Relaxed structures from a DFT study of cleavage through a sheet of Al on Ru sites in the (0001) plane of Ru (P63/mmc); 3.95 Al per nm² or 1 per 4 primitive cells of the plane, neutral cell, cut between atomic planes 2.13 Å apart

They can include metastable forms, forms that only their symmetry keeps from distorting, and reference structures, such as a clean host or a free molecule. Many lattices were held, and may come from another functional. Learned potentials proposed many of the starting structures, and made any amorphous part.

A slab (32 Ru atoms), relaxed in r2SCAN with the first 8 atoms held:
32
Lattice="5.4084 0 0 2.7042 4.6838 0 0 0 27.4" pbc="T T F"
Ru 1.352 0.781 12.641
Ru 4.056 0.781 12.641
Ru 2.704 3.123 12.641
Ru 5.408 3.123 12.641
Ru 2.704 1.561 14.771
Ru 5.408 1.561 14.771
Ru 4.056 3.903 14.771
Ru 6.76 3.903 14.771
Ru 2.704 1.561 6.339
Ru 5.408 1.561 6.339
Ru 4.056 3.903 6.339
Ru 6.76 3.903 6.339
Ru 1.352 0.781 8.383
Ru 4.056 0.781 8.383
Ru 2.704 3.123 8.383
Ru 5.408 3.123 8.383
Ru 2.704 1.561 10.52
Ru 5.408 1.561 10.52
Ru 4.056 3.903 10.52
Ru 6.76 3.903 10.52
Ru 1.352 0.781 16.892
Ru 4.056 0.781 16.892
Ru 2.704 3.123 16.892
Ru 5.408 3.123 16.892
Ru 2.704 1.561 19.029
Ru 5.408 1.561 19.029
Ru 4.056 3.903 19.029
Ru 6.76 3.903 19.029
Ru 1.352 0.781 21.073
Ru 4.056 0.781 21.073
Ru 2.704 3.123 21.073
Ru 5.408 3.123 21.073

A slab (1 Al and 31 Ru atoms), relaxed in r2SCAN with the first 8 atoms held:
32
Lattice="5.4084 0 0 2.7042 4.6838 0 0 0 27.4" pbc="T T F"
Ru 1.353 0.781 12.641
Ru 4.057 0.781 12.641
Ru 2.705 3.122 12.641
Ru 5.409 3.122 12.641
Ru 2.705 1.561 14.771
Ru 5.409 1.561 14.771
Ru 4.057 3.903 14.771
Ru 6.761 3.903 14.771
Ru 2.703 1.562 6.337
Ru 5.411 1.562 6.337
Ru 4.057 3.903 6.345
Ru 6.761 3.901 6.337
Ru 1.353 0.779 8.377
Ru 4.057 0.781 8.389
Ru 2.706 3.123 8.377
Ru 5.408 3.123 8.377
Ru 2.704 1.562 10.514
Ru 5.41 1.562 10.514
Ru 4.057 3.903 10.521
Ru 6.761 3.902 10.514
Ru 1.353 0.772 16.884
Ru 4.057 0.781 16.899
Ru 2.713 3.127 16.884
Ru 5.401 3.127 16.884
Ru 2.716 1.555 18.997
Ru 5.398 1.555 18.997
Ru 4.057 3.903 19.048
Ru 6.761 3.916 18.997
Ru 1.353 0.784 21.081
Ru 2.702 3.121 21.081
Ru 5.413 3.121 21.081
Al 4.057 0.781 21.241

A periodic cell of the crystal with a sheet of the guest (AlRu31), relaxed in r2SCAN:
{"group": "P-6m2", "cell": {"a": 5.408, "c": 17.023}, "sites": [["Al", "1c", "1/3", "2/3", 0], ["Ru", "1d", "1/3", "2/3", 0.5], ["Ru", "2g", 0, 0, 0.124], ["Ru", "2g", 0, 0, 0.3746], ["Ru", "2h", "1/3", "2/3", 0.2496], ["Ru", "3j", 0.3284, 0.1642, 0], ["Ru", "3k", 0.3328, 0.1664, 0.5], ["Ru", "6n", 0.0007, 0.5004, 0.3754], ["Ru", "6n", 0.331, 0.1655, 0.251], ["Ru", "6n", 0.5005, 0.0009, 0.127]]}
